Relaxed structures: P63/mmc Ti2AlC(0001) on I-42d MgGeAs2(100)

8 cells of Ti2AlC(0001) on 1 of MgGeAs2(100), with [11-20] along [010]; the film is strained by +4.7% and −2.6% in the plane and −0.4% along its normal. The learned potential PET-MAD placed the film on the substrate, for up to three pairs of terminations. DFT then relaxed up to 6 Å on each side of the interface, with the rest of the substrate held and the rest of the film rigid, and the same atoms of each slab alone.

The interface (16 Al, 32 As, 16 C, 16 Ge, 16 Mg and 32 Ti atoms), relaxed in r2SCAN+rVV10:
128
Lattice="5.9442 0 0 0 11.0707 0 0 0 50.4" pbc="T T F"
Ge 5.195 6.564 7.297
As 1.996 1.575 8.825
As 5.16 4.82 8.897
As 0.971 6.608 9.067
As 4.222 9.341 9.078
Mg 0.305 10.849 9.088
Ge 2.981 0.026 10.407
Mg 0.186 2.727 10.367
Mg 3.047 5.483 10.394
Ge 5.836 8.231 10.589
As 1.452 9.689 11.786
As 4.361 1.4 11.92
As 1.506 4.16 12.097
As 4.523 6.864 12.054
Mg 0 0 13.456
Ge 2.972 2.768 13.456
Ge 0 5.535 13.456
Mg 2.972 8.303 13.456
As 4.458 4.152 14.795
As 1.633 1.384 14.942
As 1.339 6.919 14.942
As 4.458 9.687 15.088
Ge 2.972 0 16.428
Mg 0 2.768 16.428
Mg 2.972 5.535 16.428
Ge 0 8.303 16.428
As 1.486 9.687 17.767
As 4.311 1.384 17.914
As 4.605 6.919 17.914
As 1.486 4.152 18.061
Mg 0 0 19.4
Ge 2.972 2.768 19.4
Ge 0 5.535 19.4
Mg 2.972 8.303 19.4
As 4.458 4.152 20.739
As 1.633 1.384 20.886
As 1.339 6.919 20.886
As 4.458 9.687 21.033
Ge 2.972 0 22.372
Mg 0 2.768 22.372
Mg 2.972 5.535 22.372
Ge 0 8.303 22.372
As 1.486 9.687 23.711
As 4.311 1.384 23.858
As 4.605 6.919 23.858
As 1.486 4.152 24.005
Mg 0 0 25.344
Ge 2.972 2.768 25.344
Ge 0 5.535 25.344
Mg 2.972 8.303 25.344
As 4.455 4.169 26.687
As 1.733 1.294 26.778
As 1.347 6.94 26.834
As 4.288 9.778 27.112
Mg 0.327 2.96 28.11
Mg 2.848 5.395 28.321
Ge 5.783 8.24 28.316
Ge 3.135 0.503 28.749
Mg 2.819 8.89 29.199
Ge 2.641 3.201 29.838
As 0.678 4.883 29.906
As 4.352 6.895 29.89
As 0.592 10.058 29.879
As 5.056 1.663 29.981
Ti 0.71 2.707 31.836
Ti 2.19 10.9 31.831
Ti 2.203 5.358 31.893
Ti 5.141 5.404 31.918
Ti 0.66 8.202 31.854
Ti 5.151 10.956 31.865
Ti 3.701 2.614 32.001
Ti 3.646 8.156 31.971
C 0.713 0.793 32.961
C 3.662 0.775 33.025
C 5.176 3.571 33.049
C 0.692 6.326 33.002
C 2.148 9.111 33.019
C 5.149 9.087 33.013
C 2.181 3.579 33.079
C 3.661 6.339 33.068
Ti 2.165 1.71 34.165
Ti 5.183 1.71 34.173
Ti 0.699 4.496 34.194
Ti 3.677 4.498 34.202
Ti 2.154 7.266 34.17
Ti 5.17 7.254 34.187
Ti 0.684 10.032 34.155
Ti 3.655 10.028 34.162
Al 0.695 2.702 36.427
Al 3.667 2.702 36.427
Al 2.181 5.47 36.427
Al 5.153 5.47 36.427
Al 0.695 8.238 36.427
Al 3.667 8.238 36.427
Al 2.181 11.005 36.427
Al 5.153 11.005 36.427
Ti 2.185 1.754 38.67
Ti 5.157 1.754 38.67
Ti 0.699 4.522 38.67
Ti 3.671 4.522 38.67
Ti 2.185 7.29 38.67
Ti 5.157 7.29 38.67
Ti 0.699 10.057 38.67
Ti 3.671 10.057 38.67
C 0.699 0.831 39.81
C 3.671 0.831 39.81
C 2.185 3.598 39.81
C 5.157 3.598 39.81
C 0.699 6.366 39.81
C 3.671 6.366 39.81
C 2.185 9.133 39.81
C 5.157 9.133 39.81
Ti 0.699 2.672 40.96
Ti 3.671 2.672 40.96
Ti 2.185 5.44 40.96
Ti 5.157 5.44 40.96
Ti 0.699 8.207 40.96
Ti 3.671 8.207 40.96
Ti 2.185 10.975 40.96
Ti 5.157 10.975 40.96
Al 2.192 1.716 43.188
Al 5.164 1.716 43.188
Al 0.706 4.484 43.188
Al 3.678 4.484 43.188
Al 2.192 7.251 43.188
Al 5.164 7.251 43.188
Al 0.706 10.019 43.188
Al 3.678 10.019 43.188

The slab of I-42d MgGeAs2(100) alone (32 As, 16 Ge and 16 Mg atoms), relaxed in r2SCAN+rVV10:
64
Lattice="5.9442 0 0 0 11.0707 0 0 0 38.4" pbc="T T F"
Ge 5.195 6.564 7.099
As 1.996 1.575 8.627
As 5.16 4.82 8.699
As 0.971 6.608 8.869
As 4.222 9.341 8.88
Mg 0.305 10.849 8.889
Ge 2.981 0.026 10.209
Mg 0.186 2.727 10.168
Mg 3.047 5.483 10.195
Ge 5.836 8.231 10.39
As 1.452 9.689 11.587
As 4.361 1.4 11.721
As 1.506 4.16 11.899
As 4.523 6.864 11.855
Mg 0 0 13.257
Ge 2.972 2.768 13.257
Ge 0 5.535 13.257
Mg 2.972 8.303 13.257
As 4.458 4.152 14.596
As 1.633 1.384 14.743
As 1.339 6.919 14.743
As 4.458 9.687 14.89
Ge 2.972 0 16.229
Mg 0 2.768 16.229
Mg 2.972 5.535 16.229
Ge 0 8.303 16.229
As 1.486 9.687 17.568
As 4.311 1.384 17.715
As 4.605 6.919 17.715
As 1.486 4.152 17.862
Mg 0 0 19.201
Ge 2.972 2.768 19.201
Ge 0 5.535 19.201
Mg 2.972 8.303 19.201
As 4.458 4.152 20.541
As 1.633 1.384 20.687
As 1.339 6.919 20.687
As 4.458 9.687 20.834
Ge 2.972 0 22.173
Mg 0 2.768 22.173
Mg 2.972 5.535 22.173
Ge 0 8.303 22.173
As 1.486 9.687 23.513
As 4.311 1.384 23.659
As 4.605 6.919 23.659
As 1.486 4.152 23.806
Mg 0 0 25.145
Ge 2.972 2.768 25.145
Ge 0 5.535 25.145
Mg 2.972 8.303 25.145
As 4.491 4.135 26.508
As 1.568 1.416 26.558
As 1.355 6.907 26.702
As 4.43 9.707 26.749
Ge 2.886 0.029 28.005
Mg 0.102 2.812 28.202
Mg 3.143 5.579 28.2
Ge 5.854 8.302 28.162
As 1.222 10.027 29.477
As 3.936 1.668 29.551
As 2.213 3.456 29.743
As 4.911 6.771 29.783
Mg 3.087 8.43 30.048
Ge 2.072 1.579 31.201

The strained slab of P63/mmc Ti2AlC(0001) alone (16 Al, 16 C and 32 Ti atoms), relaxed in r2SCAN+rVV10:
64
Lattice="5.9442 0 0 0 11.0707 0 0 0 25.6" pbc="T T F"
Ti 0.713 2.638 7.156
Ti 3.685 2.637 7.156
Ti 2.199 5.405 7.156
Ti 5.172 5.405 7.156
Ti 0.713 8.173 7.156
Ti 3.685 8.173 7.156
Ti 2.199 10.94 7.156
Ti 5.171 10.94 7.156
C 0.713 0.802 8.257
C 3.685 0.802 8.257
C 2.199 3.57 8.257
C 5.171 3.57 8.257
C 0.713 6.338 8.257
C 3.685 6.338 8.257
C 2.199 9.105 8.257
C 5.171 9.105 8.257
Ti 2.199 1.725 9.429
Ti 5.171 1.725 9.429
Ti 0.713 4.493 9.429
Ti 3.685 4.493 9.429
Ti 2.199 7.261 9.429
Ti 5.171 7.261 9.429
Ti 0.713 10.029 9.429
Ti 3.685 10.028 9.429
Al 0.712 2.696 11.679
Al 3.684 2.696 11.679
Al 2.198 5.464 11.679
Al 5.17 5.464 11.679
Al 0.712 8.232 11.679
Al 3.684 8.232 11.679
Al 2.198 10.999 11.679
Al 5.17 10.999 11.679
Ti 2.202 1.748 13.922
Ti 5.174 1.748 13.922
Ti 0.716 4.516 13.922
Ti 3.688 4.516 13.922
Ti 2.202 7.284 13.922
Ti 5.174 7.284 13.922
Ti 0.716 10.051 13.922
Ti 3.688 10.051 13.922
C 0.715 0.825 15.063
C 3.687 0.825 15.063
C 2.201 3.592 15.063
C 5.173 3.592 15.063
C 0.715 6.36 15.063
C 3.687 6.36 15.063
C 2.201 9.128 15.063
C 5.173 9.128 15.063
Ti 0.715 2.666 16.213
Ti 3.687 2.666 16.213
Ti 2.201 5.434 16.213
Ti 5.173 5.434 16.213
Ti 0.715 8.201 16.213
Ti 3.687 8.201 16.213
Ti 2.201 10.969 16.213
Ti 5.173 10.969 16.213
Al 2.208 1.71 18.44
Al 5.181 1.71 18.44
Al 0.722 4.478 18.44
Al 3.695 4.478 18.44
Al 2.208 7.245 18.44
Al 5.181 7.245 18.44
Al 0.722 10.013 18.44
Al 3.695 10.013 18.44

The interface (16 Al, 32 As, 16 C, 16 Ge, 16 Mg and 32 Ti atoms), relaxed in r2SCAN+rVV10:
128
Lattice="5.9442 0 0 0 11.0707 0 0 0 50.4" pbc="T T F"
As 1.132 0.445 7.099
As 5.215 9.897 7.311
Ge 0.494 8.209 8.687
Ge 3.019 10.814 8.683
Mg 0.389 2.212 8.861
Mg 2.403 6.348 9.074
As 4.199 1.449 10.019
As 4.728 6.975 10.013
As 1.48 4.18 10.225
As 1.678 9.609 10.304
Mg 5.89 0.035 11.594
Ge 2.978 2.789 11.619
Ge 5.895 5.535 11.598
Mg 3.146 8.166 11.745
As 4.458 4.152 12.969
As 1.633 1.384 13.116
As 1.339 6.919 13.116
As 4.458 9.687 13.263
Ge 2.972 0 14.602
Mg 0 2.768 14.602
Mg 2.972 5.535 14.602
Ge 0 8.303 14.602
As 1.486 9.687 15.941
As 4.311 1.384 16.088
As 4.605 6.919 16.088
As 1.486 4.152 16.235
Mg 0 0 17.574
Ge 2.972 2.768 17.574
Ge 0 5.535 17.574
Mg 2.972 8.303 17.574
As 4.458 4.152 18.913
As 1.633 1.384 19.06
As 1.339 6.919 19.06
As 4.458 9.687 19.207
Ge 2.972 0 20.546
Mg 0 2.768 20.546
Mg 2.972 5.535 20.546
Ge 0 8.303 20.546
As 1.486 9.687 21.886
As 4.311 1.384 22.032
As 4.605 6.919 22.032
As 1.486 4.152 22.179
Mg 0 0 23.518
Ge 2.972 2.768 23.518
Ge 0 5.535 23.518
Mg 2.972 8.303 23.518
As 4.458 4.152 24.858
As 1.633 1.384 25.004
As 1.339 6.919 25.004
As 4.458 9.687 25.151
Ge 2.905 11.006 26.4
Mg 5.759 2.633 26.542
Ge 0.018 8.299 26.463
Mg 3.011 5.561 26.622
As 1.446 9.74 27.785
As 4.005 1.202 28.105
As 1.317 4.104 28.062
As 4.654 7.138 28.099
Mg 3.575 9.301 29.348
Mg 0.117 0.255 29.431
Ge 2.29 2.386 29.552
Ge 0.167 5.731 29.562
As 4.43 3.612 30.134
As 2.23 7.093 30.144
Ti 0.043 2.719 32.019
Ti 4.489 5.48 31.987
Ti 0.067 8.299 32.014
Ti 4.515 11.011 32.047
Ti 1.542 0.023 32.071
Ti 3.027 2.8 32.102
Ti 1.5 5.581 32.078
Ti 3.002 8.318 32.121
C 4.509 7.363 33.124
C 1.534 1.817 33.185
C 4.512 1.829 33.159
C 0.017 4.576 33.152
C 3.005 4.616 33.177
C 0.056 10.126 33.159
C 3.013 10.16 33.203
C 1.513 7.374 33.251
Ti 0.038 0.902 34.323
Ti 3.034 0.905 34.33
Ti 1.508 3.676 34.317
Ti 4.505 3.678 34.333
Ti 0.016 6.433 34.318
Ti 3.028 6.438 34.331
Ti 1.521 9.218 34.343
Ti 4.513 9.202 34.323
Al 0.04 2.696 36.584
Al 3.012 2.696 36.584
Al 1.526 5.464 36.584
Al 4.498 5.464 36.584
Al 0.04 8.232 36.584
Al 3.012 8.232 36.584
Al 1.526 10.999 36.584
Al 4.498 10.999 36.584
Ti 0.044 0.876 38.828
Ti 3.016 0.876 38.828
Ti 1.53 3.644 38.828
Ti 4.502 3.644 38.828
Ti 0.044 6.412 38.828
Ti 3.016 6.412 38.828
Ti 1.53 9.18 38.828
Ti 4.502 9.18 38.828
C 1.53 1.8 39.968
C 4.502 1.8 39.968
C 0.044 4.568 39.968
C 3.016 4.568 39.968
C 1.53 7.335 39.968
C 4.502 7.335 39.968
C 0.044 10.103 39.968
C 3.016 10.103 39.968
Ti 0.044 2.726 41.118
Ti 3.016 2.726 41.118
Ti 1.53 5.494 41.118
Ti 4.502 5.494 41.118
Ti 0.044 8.262 41.118
Ti 3.016 8.262 41.118
Ti 1.53 11.029 41.118
Ti 4.502 11.029 41.118
Al 0.051 0.915 43.345
Al 3.023 0.915 43.345
Al 1.537 3.682 43.345
Al 4.509 3.682 43.345
Al 0.051 6.45 43.345
Al 3.023 6.45 43.345
Al 1.537 9.218 43.345
Al 4.509 9.218 43.345

The slab of I-42d MgGeAs2(100) alone (32 As, 16 Ge and 16 Mg atoms), relaxed in r2SCAN+rVV10:
64
Lattice="5.9442 0 0 0 11.0707 0 0 0 38.4" pbc="T T F"
As 1.132 0.445 7.245
As 5.215 9.897 7.457
Ge 0.494 8.209 8.833
Ge 3.019 10.814 8.829
Mg 0.389 2.212 9.007
Mg 2.403 6.348 9.219
As 4.199 1.449 10.165
As 4.728 6.975 10.159
As 1.48 4.18 10.37
As 1.678 9.609 10.45
Mg 5.89 0.035 11.74
Ge 5.895 5.535 11.744
Ge 2.978 2.789 11.765
Mg 3.146 8.166 11.891
As 4.458 4.152 13.115
As 1.633 1.384 13.262
As 1.339 6.919 13.262
As 4.458 9.687 13.409
Ge 2.972 0 14.748
Mg 0 2.768 14.748
Mg 2.972 5.535 14.748
Ge 0 8.303 14.748
As 1.486 9.687 16.087
As 4.311 1.384 16.234
As 4.605 6.919 16.234
As 1.486 4.152 16.381
Mg 0 0 17.72
Ge 2.972 2.768 17.72
Ge 0 5.535 17.72
Mg 2.972 8.303 17.72
As 4.458 4.152 19.059
As 1.633 1.384 19.206
As 1.339 6.919 19.206
As 4.458 9.687 19.353
Ge 2.972 0 20.692
Mg 0 2.768 20.692
Mg 2.972 5.535 20.692
Ge 0 8.303 20.692
As 1.486 9.687 22.031
As 4.311 1.384 22.178
As 4.605 6.919 22.178
As 1.486 4.152 22.325
Mg 0 0 23.664
Ge 2.972 2.768 23.664
Ge 0 5.535 23.664
Mg 2.972 8.303 23.664
As 4.458 4.152 25.003
As 1.633 1.384 25.15
As 1.339 6.919 25.15
As 4.458 9.687 25.297
Mg 5.754 2.615 26.524
Ge 5.927 8.326 26.646
Mg 2.988 5.523 26.672
Ge 3.007 11.04 26.67
As 1.319 4.01 27.983
As 1.478 9.696 28.055
As 4.198 1.409 28.233
As 4.69 6.94 28.191
Mg 0.551 0.787 29.235
Mg 2.614 7.753 29.419
Ge 5.919 5.284 29.549
Ge 2.499 2.623 29.599
As 3.748 4.386 30.927
As 1.842 5.966 31.137
